Relaxed structures from a DFT study of B at the (11-21)[1-100] symmetric tilt grain boundary in hcp Ru

They can include metastable forms and reference structures, such as a clean host or a free molecule. Learned potentials proposed many of the starting structures, and made any amorphous part.

A slab (Ru159, net moment 4.6 μB), relaxed in r2SCAN with the first 28 atoms held:
159
Lattice="9.3673 0 0 -4.6836 8.9433 0 0 0 37.85" pbc="T T F"
Ru 1.324 0.808 16.659
Ru 6.008 0.808 16.659
Ru -1.018 5.279 16.659
Ru 3.666 5.279 16.659
Ru -0.171 2.824 17.26
Ru 4.512 2.824 17.26
Ru -2.513 7.295 17.26
Ru 2.171 7.295 17.26
Ru 3.639 0.375 17.881
Ru 8.323 0.375 17.881
Ru 1.298 4.847 17.881
Ru 5.981 4.847 17.881
Ru 2.342 2.521 18.608
Ru 7.025 2.521 18.608
Ru 0 6.993 18.608
Ru 4.683 6.993 18.608
Ru 1.017 0.392 19.326
Ru 5.701 0.392 19.326
Ru -1.325 4.863 19.326
Ru 3.359 4.863 19.326
Ru 0.151 2.844 19.934
Ru 4.834 2.844 19.934
Ru -2.191 7.316 19.934
Ru 2.492 7.316 19.934
Ru 3.34 0.829 20.549
Ru 8.024 0.829 20.549
Ru 0.998 5.301 20.549
Ru 5.682 5.301 20.549
Ru 1.373 4.047 6.498
Ru 6.057 4.047 6.498
Ru -0.969 8.518 6.498
Ru 3.715 8.519 6.498
Ru 2.156 1.637 7.053
Ru 6.84 1.637 7.053
Ru -0.186 6.108 7.053
Ru 4.498 6.109 7.053
Ru -0.954 3.682 7.613
Ru 3.73 3.682 7.612
Ru -3.296 8.154 7.612
Ru 1.388 8.154 7.612
Ru -0.179 1.22 8.223
Ru 4.504 1.22 8.223
Ru -2.521 5.691 8.223
Ru 2.163 5.691 8.223
Ru 1.352 3.259 8.922
Ru 6.036 3.259 8.922
Ru -0.99 7.731 8.922
Ru 3.694 7.731 8.922
Ru 2.14 0.817 9.546
Ru 6.824 0.817 9.546
Ru -0.202 5.289 9.546
Ru 4.482 5.289 9.546
Ru -0.976 2.84 10.2
Ru 3.708 2.84 10.2
Ru -3.318 7.312 10.2
Ru 1.366 7.312 10.2
Ru -0.197 0.406 10.84
Ru 4.486 0.406 10.84
Ru -2.539 4.878 10.84
Ru 2.144 4.878 10.84
Ru 1.363 2.434 11.5
Ru 6.047 2.434 11.5
Ru -0.978 6.905 11.5
Ru 3.705 6.905 11.5
Ru -0.194 4.467 12.13
Ru 4.49 4.467 12.13
Ru -2.536 8.939 12.13
Ru 2.148 8.939 12.13
Ru -0.981 2.031 12.766
Ru 3.703 2.031 12.766
Ru -3.323 6.502 12.766
Ru 1.361 6.502 12.766
Ru 2.146 4.062 13.412
Ru 6.83 4.063 13.412
Ru -0.196 8.534 13.412
Ru 4.488 8.534 13.412
Ru 1.364 1.619 14.065
Ru 6.048 1.619 14.065
Ru -0.978 6.091 14.065
Ru 3.706 6.091 14.065
Ru -0.199 3.65 14.715
Ru 4.484 3.65 14.716
Ru -2.541 8.122 14.716
Ru 2.142 8.122 14.715
Ru 3.701 1.198 15.354
Ru 8.385 1.198 15.354
Ru 1.359 5.669 15.355
Ru 6.043 5.669 15.355
Ru 2.178 3.226 15.995
Ru 6.861 3.226 15.995
Ru -0.164 7.698 15.995
Ru 4.519 7.698 15.995
Ru 2.49 3.248 21.213
Ru 7.173 3.248 21.212
Ru 0.148 7.719 21.212
Ru 4.831 7.718 21.211
Ru 5.645 1.22 21.85
Ru -1.381 5.693 21.85
Ru 3.303 5.693 21.849
Ru 0.962 1.221 21.851
Ru 0.177 3.671 22.487
Ru 4.861 3.671 22.486
Ru -2.164 8.144 22.489
Ru 2.52 8.143 22.488
Ru 3.299 1.64 23.141
Ru 7.982 1.638 23.142
Ru 0.958 6.112 23.14
Ru 5.64 6.113 23.141
Ru 2.517 4.081 23.788
Ru 7.202 4.081 23.786
Ru 0.175 8.551 23.792
Ru 4.859 8.555 23.791
Ru 0.955 2.05 24.439
Ru 5.643 2.053 24.434
Ru -1.383 6.522 24.436
Ru 3.301 6.526 24.436
Ru 2.518 0.019 25.077
Ru 7.196 0.018 25.074
Ru 0.174 4.491 25.076
Ru 4.855 4.493 25.072
Ru 3.3 2.451 25.711
Ru 7.984 2.453 25.709
Ru 0.958 6.927 25.718
Ru 5.642 6.934 25.712
Ru 4.859 0.424 26.349
Ru -2.168 4.893 26.347
Ru 0.179 0.43 26.379
Ru 2.519 4.894 26.35
Ru 0.96 2.87 27.016
Ru 5.636 2.872 27.006
Ru -1.383 7.329 27.011
Ru 3.299 7.34 27.004
Ru 7.201 0.83 27.646
Ru 4.863 5.308 27.644
Ru 2.521 0.832 27.657
Ru 0.18 5.298 27.657
Ru -1.384 3.267 28.276
Ru 3.305 3.284 28.286
Ru 0.946 7.749 28.308
Ru -3.733 7.756 28.317
Ru 0.148 1.255 28.946
Ru -2.169 5.696 28.935
Ru 2.498 5.725 28.923
Ru 4.84 1.256 28.957
Ru 0.961 3.682 29.63
Ru 5.644 3.695 29.61
Ru -1.364 8.138 29.622
Ru 3.308 8.167 29.624
Ru 2.566 1.68 30.183
Ru 7.179 1.671 30.168
Ru 0.197 6.13 30.242
Ru 4.883 6.131 30.23
Ru -1.359 4.071 30.728
Ru 3.297 4.099 30.775
Ru 0.963 8.547 30.81
Ru -3.706 8.554 30.77
Ru 4.861 2.049 31.359
Ru -2.162 6.493 31.357
Ru 2.533 6.515 31.362

A slab (BRu160, net moment 3.8 μB), relaxed in r2SCAN with the first 28 atoms held:
161
Lattice="9.3673 0 0 -4.6836 8.9433 0 0 0 37.85" pbc="T T F"
Ru 1.324 0.808 16.659
Ru 6.008 0.808 16.659
Ru -1.018 5.279 16.659
Ru 3.666 5.279 16.659
Ru -0.171 2.824 17.26
Ru 4.512 2.824 17.26
Ru -2.513 7.295 17.26
Ru 2.17 7.295 17.26
Ru 3.639 0.375 17.881
Ru 8.323 0.375 17.881
Ru 1.298 4.847 17.881
Ru 5.981 4.847 17.881
Ru 2.342 2.521 18.608
Ru 7.025 2.521 18.608
Ru 0 6.993 18.608
Ru 4.683 6.993 18.608
Ru 1.017 0.392 19.326
Ru 5.701 0.392 19.326
Ru -1.324 4.863 19.326
Ru 3.359 4.863 19.326
Ru 0.151 2.844 19.934
Ru 4.834 2.844 19.934
Ru -2.191 7.316 19.934
Ru 2.492 7.316 19.934
Ru 3.34 0.829 20.549
Ru 8.024 0.829 20.549
Ru 0.998 5.301 20.549
Ru 5.682 5.301 20.549
Ru 1.373 4.048 6.498
Ru 6.056 4.046 6.498
Ru -0.969 8.518 6.498
Ru 3.716 8.52 6.498
Ru 2.156 1.637 7.053
Ru 6.84 1.636 7.053
Ru -0.186 6.108 7.054
Ru 4.497 6.11 7.054
Ru -0.954 3.683 7.613
Ru 3.73 3.683 7.613
Ru -3.296 8.154 7.612
Ru 1.388 8.154 7.613
Ru -0.179 1.22 8.224
Ru 4.504 1.22 8.223
Ru -2.521 5.691 8.223
Ru 2.163 5.691 8.224
Ru 1.352 3.259 8.922
Ru 6.036 3.259 8.922
Ru -0.989 7.731 8.922
Ru 3.694 7.731 8.922
Ru 2.14 0.817 9.546
Ru 6.824 0.817 9.546
Ru -0.202 5.289 9.546
Ru 4.482 5.289 9.546
Ru -0.976 2.84 10.2
Ru 3.708 2.84 10.2
Ru -3.318 7.312 10.2
Ru 1.366 7.312 10.2
Ru -0.197 0.406 10.841
Ru 4.486 0.406 10.841
Ru -2.539 4.878 10.841
Ru 2.144 4.878 10.841
Ru 1.364 2.434 11.5
Ru 6.047 2.434 11.5
Ru -0.978 6.905 11.5
Ru 3.705 6.905 11.5
Ru -0.194 4.467 12.13
Ru 4.49 4.467 12.13
Ru -2.536 8.939 12.13
Ru 2.148 8.939 12.13
Ru -0.981 2.031 12.767
Ru 3.703 2.031 12.766
Ru -3.322 6.503 12.766
Ru 1.361 6.503 12.767
Ru 2.146 4.063 13.412
Ru 6.83 4.063 13.412
Ru -0.196 8.534 13.412
Ru 4.488 8.534 13.412
Ru 1.364 1.619 14.065
Ru 6.048 1.619 14.066
Ru -0.978 6.091 14.065
Ru 3.706 6.091 14.066
Ru -0.199 3.651 14.716
Ru 4.484 3.65 14.716
Ru -2.541 8.122 14.716
Ru 2.142 8.122 14.716
Ru 3.701 1.198 15.355
Ru 8.385 1.198 15.355
Ru 1.359 5.67 15.355
Ru 6.043 5.67 15.355
Ru 2.178 3.226 15.995
Ru 6.861 3.227 15.995
Ru -0.165 7.698 15.995
Ru 4.519 7.698 15.995
Ru 2.49 3.248 21.212
Ru 7.174 3.247 21.212
Ru 0.149 7.719 21.213
Ru 4.832 7.719 21.212
Ru 0.962 1.221 21.849
Ru 5.645 1.222 21.85
Ru -1.381 5.693 21.851
Ru 3.304 5.693 21.85
Ru 0.178 3.673 22.487
Ru 4.861 3.672 22.487
Ru -2.165 8.144 22.487
Ru 2.519 8.144 22.487
Ru 3.298 1.64 23.142
Ru 7.982 1.64 23.14
Ru 0.957 6.113 23.142
Ru 5.641 6.111 23.141
Ru 2.516 4.08 23.79
Ru 7.201 4.081 23.789
Ru 0.175 8.551 23.79
Ru 4.859 8.553 23.788
Ru 0.958 2.052 24.435
Ru 5.641 2.052 24.435
Ru -1.385 6.524 24.435
Ru 3.3 6.525 24.435
Ru 2.516 0.018 25.079
Ru 7.199 0.021 25.073
Ru 0.174 4.494 25.075
Ru 4.857 4.493 25.075
Ru 3.301 2.456 25.716
Ru 7.984 2.458 25.717
Ru 0.961 6.928 25.716
Ru 5.641 6.928 25.715
Ru 2.517 4.896 26.35
Ru 0.176 0.419 26.353
Ru 4.862 0.425 26.353
Ru -2.169 4.896 26.355
Ru 0.956 2.866 27.006
Ru 5.64 2.87 27.008
Ru -1.387 7.338 27.02
Ru 3.288 7.342 27.007
Ru 2.519 0.834 27.649
Ru 4.865 5.303 27.646
Ru 7.201 0.826 27.651
Ru 0.182 5.313 27.653
Ru -1.386 3.278 28.293
Ru 3.292 3.285 28.303
Ru -3.724 7.746 28.307
Ru 0.947 7.756 28.314
Ru 0.168 1.251 28.921
Ru 4.845 1.254 28.926
Ru -2.177 5.71 28.938
Ru 2.5 5.731 28.937
Ru 0.978 3.663 29.618
Ru 5.661 3.689 29.617
Ru -1.393 8.155 29.61
Ru 3.33 8.169 29.616
Ru 2.538 1.674 30.236
Ru 7.232 1.679 30.229
Ru 0.209 6.079 30.241
Ru 4.836 6.149 30.221
Ru -1.378 4.073 30.8
Ru 3.307 4.094 30.798
Ru -3.736 8.569 30.798
Ru 0.966 8.61 30.808
Ru 0.184 2.03 31.359
Ru 4.874 2.085 31.352
Ru -2.18 6.391 31.424
Ru 2.574 6.514 31.361
B -0.596 7.593 31.6

A slab (BRu159, net moment 1.5 μB), relaxed in r2SCAN with the first 28 atoms held:
160
Lattice="9.3673 0 0 -4.6836 8.9433 0 0 0 37.85" pbc="T T F"
Ru 1.324 0.808 16.659
Ru 6.008 0.808 16.659
Ru -1.018 5.279 16.659
Ru 3.666 5.279 16.659
Ru -0.171 2.824 17.26
Ru 4.512 2.824 17.26
Ru -2.513 7.295 17.26
Ru 2.17 7.295 17.26
Ru 3.639 0.375 17.881
Ru 8.323 0.375 17.881
Ru 1.298 4.847 17.881
Ru 5.981 4.847 17.881
Ru 2.342 2.521 18.608
Ru 7.025 2.521 18.608
Ru 0 6.993 18.608
Ru 4.683 6.993 18.608
Ru 1.017 0.392 19.326
Ru 5.701 0.392 19.326
Ru -1.324 4.863 19.326
Ru 3.359 4.863 19.326
Ru 0.151 2.844 19.934
Ru 4.834 2.844 19.934
Ru -2.191 7.316 19.934
Ru 2.492 7.316 19.934
Ru 3.34 0.829 20.549
Ru 8.024 0.829 20.549
Ru 0.998 5.301 20.549
Ru 5.682 5.301 20.549
Ru 1.372 4.048 6.492
Ru 6.055 4.048 6.492
Ru -0.97 8.52 6.491
Ru 3.713 8.52 6.492
Ru 2.157 1.631 7.057
Ru 6.84 1.631 7.057
Ru -0.185 6.103 7.057
Ru 4.498 6.103 7.057
Ru -0.954 3.68 7.615
Ru 3.73 3.68 7.615
Ru -3.296 8.152 7.615
Ru 1.388 8.152 7.615
Ru -0.177 1.22 8.223
Ru 4.506 1.22 8.223
Ru -2.519 5.691 8.223
Ru 2.164 5.691 8.223
Ru 1.351 3.26 8.921
Ru 6.035 3.26 8.921
Ru -0.991 7.732 8.921
Ru 3.693 7.732 8.921
Ru 2.139 0.818 9.547
Ru 6.823 0.818 9.547
Ru -0.202 5.289 9.547
Ru 4.481 5.289 9.547
Ru -0.976 2.84 10.2
Ru 3.707 2.84 10.2
Ru -3.318 7.312 10.2
Ru 1.365 7.311 10.2
Ru -0.197 0.406 10.841
Ru 4.487 0.406 10.841
Ru -2.539 4.878 10.841
Ru 2.145 4.878 10.841
Ru 1.364 2.434 11.499
Ru 6.047 2.434 11.499
Ru -0.978 6.906 11.499
Ru 3.705 6.906 11.499
Ru -0.194 4.467 12.131
Ru 4.49 4.467 12.131
Ru -2.536 8.939 12.131
Ru 2.148 8.939 12.131
Ru -0.981 2.031 12.767
Ru 3.703 2.031 12.767
Ru -3.322 6.503 12.767
Ru 1.361 6.503 12.767
Ru 2.146 4.063 13.412
Ru 6.83 4.063 13.412
Ru -0.196 8.534 13.412
Ru 4.488 8.534 13.412
Ru 1.364 1.619 14.066
Ru 6.048 1.619 14.066
Ru -0.978 6.091 14.066
Ru 3.706 6.091 14.066
Ru -0.199 3.651 14.716
Ru 4.484 3.651 14.716
Ru -2.541 8.122 14.716
Ru 2.143 8.122 14.716
Ru 3.701 1.198 15.354
Ru 8.385 1.198 15.355
Ru 1.359 5.67 15.355
Ru 6.043 5.67 15.355
Ru 2.177 3.226 15.995
Ru 6.861 3.226 15.995
Ru -0.164 7.698 15.995
Ru 4.519 7.698 15.995
Ru 2.49 3.248 21.212
Ru 7.174 3.249 21.213
Ru 0.147 7.72 21.212
Ru 4.831 7.718 21.209
Ru 5.646 1.221 21.849
Ru 3.304 5.693 21.849
Ru 0.961 1.222 21.85
Ru -1.381 5.694 21.85
Ru 0.177 3.673 22.488
Ru 4.861 3.67 22.486
Ru -2.164 8.144 22.488
Ru 2.52 8.144 22.486
Ru 3.299 1.641 23.143
Ru 7.982 1.64 23.141
Ru 0.958 6.113 23.14
Ru 5.639 6.112 23.144
Ru 2.518 4.082 23.789
Ru 7.202 4.081 23.79
Ru 0.175 8.553 23.791
Ru 4.86 8.556 23.791
Ru 0.96 2.055 24.431
Ru 5.641 2.054 24.435
Ru -1.385 6.524 24.439
Ru 3.301 6.523 24.433
Ru 2.515 0.021 25.079
Ru 7.193 0.019 25.073
Ru 0.174 4.492 25.075
Ru 4.857 4.491 25.08
Ru 3.299 2.455 25.718
Ru 7.984 2.454 25.715
Ru 0.958 6.93 25.715
Ru 5.644 6.927 25.713
Ru 0.178 0.421 26.341
Ru 4.86 0.423 26.348
Ru -2.165 4.89 26.355
Ru 2.522 4.899 26.351
Ru 0.961 2.88 27.003
Ru 5.638 2.866 27.015
Ru -1.39 7.328 27.016
Ru 3.296 7.337 26.998
Ru 7.197 0.833 27.65
Ru 2.519 0.842 27.662
Ru 0.18 5.31 27.652
Ru 4.866 5.303 27.657
Ru -1.395 3.281 28.293
Ru 3.299 3.292 28.307
Ru -3.728 7.755 28.321
Ru 0.939 7.758 28.313
Ru 0.155 1.232 28.862
Ru -2.169 5.712 28.936
Ru 2.506 5.743 28.92
Ru 4.818 1.255 28.955
Ru 0.984 3.68 29.641
Ru 5.674 3.678 29.639
Ru -1.383 8.145 29.635
Ru 3.312 8.133 29.586
Ru 7.239 1.629 30.236
Ru 2.549 1.678 30.235
Ru 0.193 6.133 30.246
Ru 4.906 6.149 30.247
B -0.105 2.212 30.71
Ru -1.343 4.071 30.785
Ru 3.334 4.116 30.779
Ru 0.957 8.542 30.808
Ru -3.772 8.652 30.79
Ru 4.866 2.036 31.371
Ru -2.185 6.51 31.353
Ru 2.548 6.533 31.357

A slab (BRu160), relaxed in r2SCAN with the first 28 atoms held:
161
Lattice="9.3673 0 0 -4.6836 8.9433 0 0 0 37.85" pbc="T T F"
Ru 1.324 0.808 16.659
Ru 6.008 0.808 16.659
Ru -1.018 5.279 16.659
Ru 3.666 5.279 16.659
Ru -0.171 2.824 17.26
Ru 4.512 2.824 17.26
Ru -2.513 7.295 17.26
Ru 2.17 7.295 17.26
Ru 3.639 0.375 17.881
Ru 8.323 0.375 17.881
Ru 1.298 4.847 17.881
Ru 5.981 4.847 17.881
Ru 2.342 2.521 18.608
Ru 7.025 2.521 18.608
Ru 0 6.993 18.608
Ru 4.683 6.993 18.608
Ru 1.017 0.392 19.326
Ru 5.701 0.392 19.326
Ru -1.324 4.863 19.326
Ru 3.359 4.863 19.326
Ru 0.151 2.844 19.934
Ru 4.834 2.844 19.934
Ru -2.191 7.316 19.934
Ru 2.492 7.316 19.934
Ru 3.34 0.829 20.549
Ru 8.024 0.829 20.549
Ru 0.998 5.301 20.549
Ru 5.682 5.301 20.549
Ru 1.311 3.992 6.44
B 0.037 2.172 6.471
Ru 5.989 4.043 6.494
Ru -0.972 8.531 6.49
Ru 3.812 8.638 6.465
Ru 2.083 1.58 7.006
Ru 6.882 1.615 7.023
Ru 4.469 6.142 7.039
Ru -0.19 6.108 7.053
Ru -0.999 3.673 7.592
Ru 3.687 3.67 7.586
Ru -3.293 8.109 7.644
Ru 1.396 8.157 7.592
Ru 4.527 1.214 8.229
Ru -2.532 5.702 8.228
Ru 2.155 5.707 8.225
Ru -0.163 1.203 8.332
Ru 1.374 3.267 8.916
Ru 6.032 3.261 8.906
Ru -0.975 7.738 8.918
Ru 3.687 7.728 8.911
Ru 2.155 0.814 9.549
Ru 6.824 0.823 9.535
Ru 4.479 5.287 9.531
Ru -0.199 5.298 9.552
Ru -0.984 2.849 10.211
Ru 3.702 2.835 10.191
Ru -3.318 7.311 10.202
Ru 1.372 7.313 10.189
Ru 4.489 0.404 10.843
Ru -2.545 4.885 10.835
Ru 2.143 4.88 10.832
Ru -0.197 0.401 10.873
Ru 1.362 2.437 11.496
Ru 6.049 2.436 11.493
Ru -0.98 6.907 11.5
Ru 3.704 6.903 11.497
Ru -0.195 4.469 12.131
Ru 4.488 4.467 12.123
Ru -2.532 8.94 12.134
Ru 2.151 8.938 12.13
Ru -0.985 2.034 12.773
Ru 3.705 2.031 12.765
Ru -3.322 6.5 12.769
Ru 1.362 6.503 12.764
Ru 2.146 4.063 13.409
Ru 6.828 4.063 13.411
Ru -0.195 8.536 13.414
Ru 4.489 8.533 13.415
Ru 1.363 1.621 14.067
Ru 6.047 1.62 14.063
Ru -0.978 6.091 14.064
Ru 3.706 6.09 14.062
Ru 4.485 3.65 14.714
Ru -0.199 3.652 14.715
Ru -2.541 8.123 14.717
Ru 2.143 8.122 14.716
Ru 3.7 1.199 15.355
Ru 8.385 1.198 15.355
Ru 1.36 5.67 15.352
Ru 6.042 5.67 15.354
Ru 2.178 3.227 15.994
Ru 6.861 3.226 15.995
Ru -0.164 7.698 15.996
Ru 4.519 7.697 15.997
Ru 2.49 3.248 21.213
Ru 7.174 3.248 21.212
Ru 0.148 7.72 21.213
Ru 4.832 7.719 21.212
Ru 0.961 1.222 21.85
Ru 5.645 1.222 21.85
Ru -1.38 5.693 21.85
Ru 3.304 5.693 21.85
Ru 0.177 3.672 22.487
Ru 4.861 3.672 22.487
Ru -2.165 8.143 22.487
Ru 2.519 8.143 22.487
Ru 3.298 1.64 23.141
Ru 7.982 1.64 23.141
Ru 0.957 6.111 23.141
Ru 5.64 6.111 23.141
Ru 2.517 4.081 23.789
Ru 7.201 4.081 23.789
Ru 0.176 8.552 23.789
Ru 4.859 8.552 23.789
Ru 0.957 2.053 24.435
Ru 5.641 2.053 24.435
Ru -1.384 6.524 24.435
Ru 3.299 6.524 24.435
Ru 2.515 0.02 25.076
Ru 7.198 0.02 25.076
Ru 0.173 4.492 25.076
Ru 4.857 4.492 25.076
Ru 3.3 2.455 25.716
Ru 7.984 2.455 25.716
Ru 0.958 6.927 25.716
Ru 5.642 6.927 25.716
Ru 0.177 0.423 26.352
Ru 4.86 0.423 26.352
Ru -2.165 4.895 26.352
Ru 2.518 4.895 26.352
Ru 0.956 2.869 27.009
Ru 5.639 2.869 27.009
Ru -1.386 7.34 27.009
Ru 3.298 7.34 27.009
Ru 2.52 0.831 27.65
Ru 7.203 0.83 27.65
Ru 0.178 5.302 27.65
Ru 4.861 5.302 27.65
Ru -1.39 3.28 28.303
Ru 3.294 3.28 28.303
Ru -3.732 7.751 28.303
Ru 0.952 7.751 28.303
Ru 0.163 1.25 28.927
Ru 4.846 1.25 28.927
Ru -2.179 5.722 28.927
Ru 2.504 5.722 28.927
Ru 0.976 3.681 29.625
Ru 5.66 3.681 29.625
Ru -1.366 8.153 29.625
Ru 3.318 8.153 29.625
Ru 2.542 1.669 30.234
Ru 7.225 1.669 30.234
Ru 0.2 6.141 30.234
Ru 4.883 6.141 30.234
Ru -1.375 4.093 30.792
Ru 3.309 4.093 30.792
Ru -3.717 8.565 30.792
Ru 0.967 8.565 30.792
Ru 0.183 2.039 31.358
Ru 4.867 2.039 31.358
Ru -2.158 6.51 31.358
Ru 2.525 6.51 31.358

A slab (BRu160, net moment 0.6 μB), relaxed in r2SCAN with the first 28 atoms held:
161
Lattice="9.3673 0 0 -4.6836 8.9433 0 0 0 37.85" pbc="T T F"
Ru 1.324 0.808 16.659
Ru 6.008 0.808 16.659
Ru -1.018 5.279 16.659
Ru 3.666 5.279 16.659
Ru -0.171 2.824 17.26
Ru 4.512 2.824 17.26
Ru -2.513 7.295 17.26
Ru 2.17 7.295 17.26
Ru 3.639 0.375 17.881
Ru 8.323 0.375 17.881
Ru 1.298 4.847 17.881
Ru 5.981 4.847 17.881
Ru 2.342 2.521 18.608
Ru 7.025 2.521 18.608
Ru 0 6.993 18.608
Ru 4.683 6.993 18.608
Ru 1.017 0.392 19.326
Ru 5.701 0.392 19.326
Ru -1.324 4.863 19.326
Ru 3.359 4.863 19.326
Ru 0.151 2.844 19.934
Ru 4.834 2.844 19.934
Ru -2.191 7.316 19.934
Ru 2.492 7.316 19.934
Ru 3.34 0.829 20.549
Ru 8.024 0.829 20.549
Ru 0.998 5.301 20.549
Ru 5.682 5.301 20.549
Ru 1.372 4.048 6.491
Ru 6.055 4.048 6.491
Ru -0.97 8.519 6.491
Ru 3.713 8.52 6.491
Ru 2.156 1.631 7.057
Ru 6.84 1.631 7.057
Ru -0.186 6.103 7.057
Ru 4.498 6.103 7.057
Ru -0.954 3.68 7.615
Ru 3.73 3.68 7.615
Ru -3.296 8.151 7.615
Ru 1.388 8.151 7.615
Ru -0.177 1.22 8.223
Ru 4.507 1.22 8.223
Ru -2.519 5.691 8.222
Ru 2.165 5.691 8.223
Ru 1.351 3.26 8.921
Ru 6.035 3.26 8.921
Ru -0.991 7.731 8.921
Ru 3.693 7.731 8.921
Ru 2.139 0.818 9.547
Ru 6.823 0.818 9.547
Ru -0.202 5.289 9.547
Ru 4.481 5.289 9.547
Ru -0.976 2.84 10.2
Ru 3.707 2.84 10.2
Ru -3.318 7.311 10.2
Ru 1.366 7.311 10.2
Ru -0.197 0.406 10.841
Ru 4.487 0.406 10.841
Ru -2.538 4.878 10.841
Ru 2.145 4.878 10.841
Ru 1.364 2.434 11.499
Ru 6.047 2.434 11.499
Ru -0.978 6.906 11.499
Ru 3.706 6.906 11.499
Ru -0.194 4.467 12.131
Ru 4.49 4.467 12.131
Ru -2.536 8.939 12.131
Ru 2.148 8.939 12.131
Ru -0.981 2.031 12.767
Ru 3.703 2.031 12.766
Ru -3.322 6.503 12.766
Ru 1.361 6.503 12.766
Ru 2.146 4.062 13.412
Ru 6.83 4.062 13.412
Ru -0.196 8.534 13.412
Ru 4.488 8.534 13.412
Ru 1.364 1.619 14.065
Ru 6.048 1.619 14.066
Ru -0.978 6.091 14.065
Ru 3.706 6.091 14.066
Ru -0.199 3.65 14.716
Ru 4.485 3.65 14.716
Ru -2.541 8.122 14.716
Ru 2.143 8.122 14.716
Ru 3.701 1.198 15.354
Ru 8.385 1.198 15.354
Ru 1.359 5.67 15.354
Ru 6.043 5.67 15.354
Ru 2.178 3.226 15.995
Ru 6.861 3.227 15.995
Ru -0.165 7.698 15.995
Ru 4.519 7.698 15.995
Ru 2.49 3.248 21.212
Ru 7.174 3.247 21.212
Ru 0.149 7.719 21.213
Ru 4.832 7.719 21.212
Ru 0.962 1.221 21.849
Ru 5.645 1.222 21.85
Ru -1.381 5.693 21.851
Ru 3.304 5.693 21.85
Ru 0.178 3.673 22.487
Ru 4.861 3.672 22.487
Ru -2.165 8.143 22.487
Ru 2.519 8.144 22.487
Ru 3.298 1.64 23.142
Ru 7.982 1.64 23.14
Ru 0.957 6.113 23.142
Ru 5.641 6.111 23.141
Ru 2.516 4.08 23.79
Ru 7.201 4.081 23.789
Ru 0.175 8.551 23.79
Ru 4.859 8.553 23.788
Ru 0.958 2.052 24.435
Ru 5.641 2.052 24.435
Ru -1.385 6.524 24.435
Ru 3.3 6.525 24.436
Ru 2.515 0.018 25.079
Ru 7.199 0.021 25.074
Ru 0.174 4.493 25.075
Ru 4.857 4.493 25.074
Ru 3.301 2.456 25.716
Ru 7.984 2.458 25.717
Ru 0.961 6.928 25.716
Ru 5.641 6.927 25.715
Ru 0.176 0.419 26.353
Ru 4.862 0.426 26.354
Ru -2.169 4.896 26.354
Ru 2.517 4.896 26.351
Ru 0.956 2.867 27.006
Ru 5.64 2.869 27.008
Ru -1.386 7.338 27.019
Ru 3.289 7.341 27.007
Ru 2.519 0.834 27.649
Ru 4.866 5.302 27.646
Ru 7.202 0.826 27.652
Ru 0.181 5.313 27.652
Ru -1.386 3.278 28.294
Ru 3.292 3.285 28.302
Ru -3.723 7.746 28.307
Ru 0.946 7.756 28.312
Ru 0.169 1.252 28.921
Ru 4.844 1.254 28.926
Ru -2.177 5.711 28.938
Ru 2.498 5.73 28.937
Ru 0.976 3.664 29.619
Ru 5.664 3.688 29.618
Ru -1.392 8.156 29.608
Ru 3.333 8.167 29.618
Ru 2.533 1.674 30.233
Ru 7.239 1.677 30.23
Ru 0.207 6.08 30.238
Ru 4.839 6.147 30.221
Ru -1.38 4.077 30.799
Ru 3.306 4.088 30.795
Ru -3.735 8.564 30.797
Ru 0.97 8.607 30.804
Ru 0.183 2.027 31.359
Ru 4.874 2.084 31.36
Ru -2.178 6.397 31.426
Ru 2.571 6.515 31.367
B -0.592 7.598 31.6
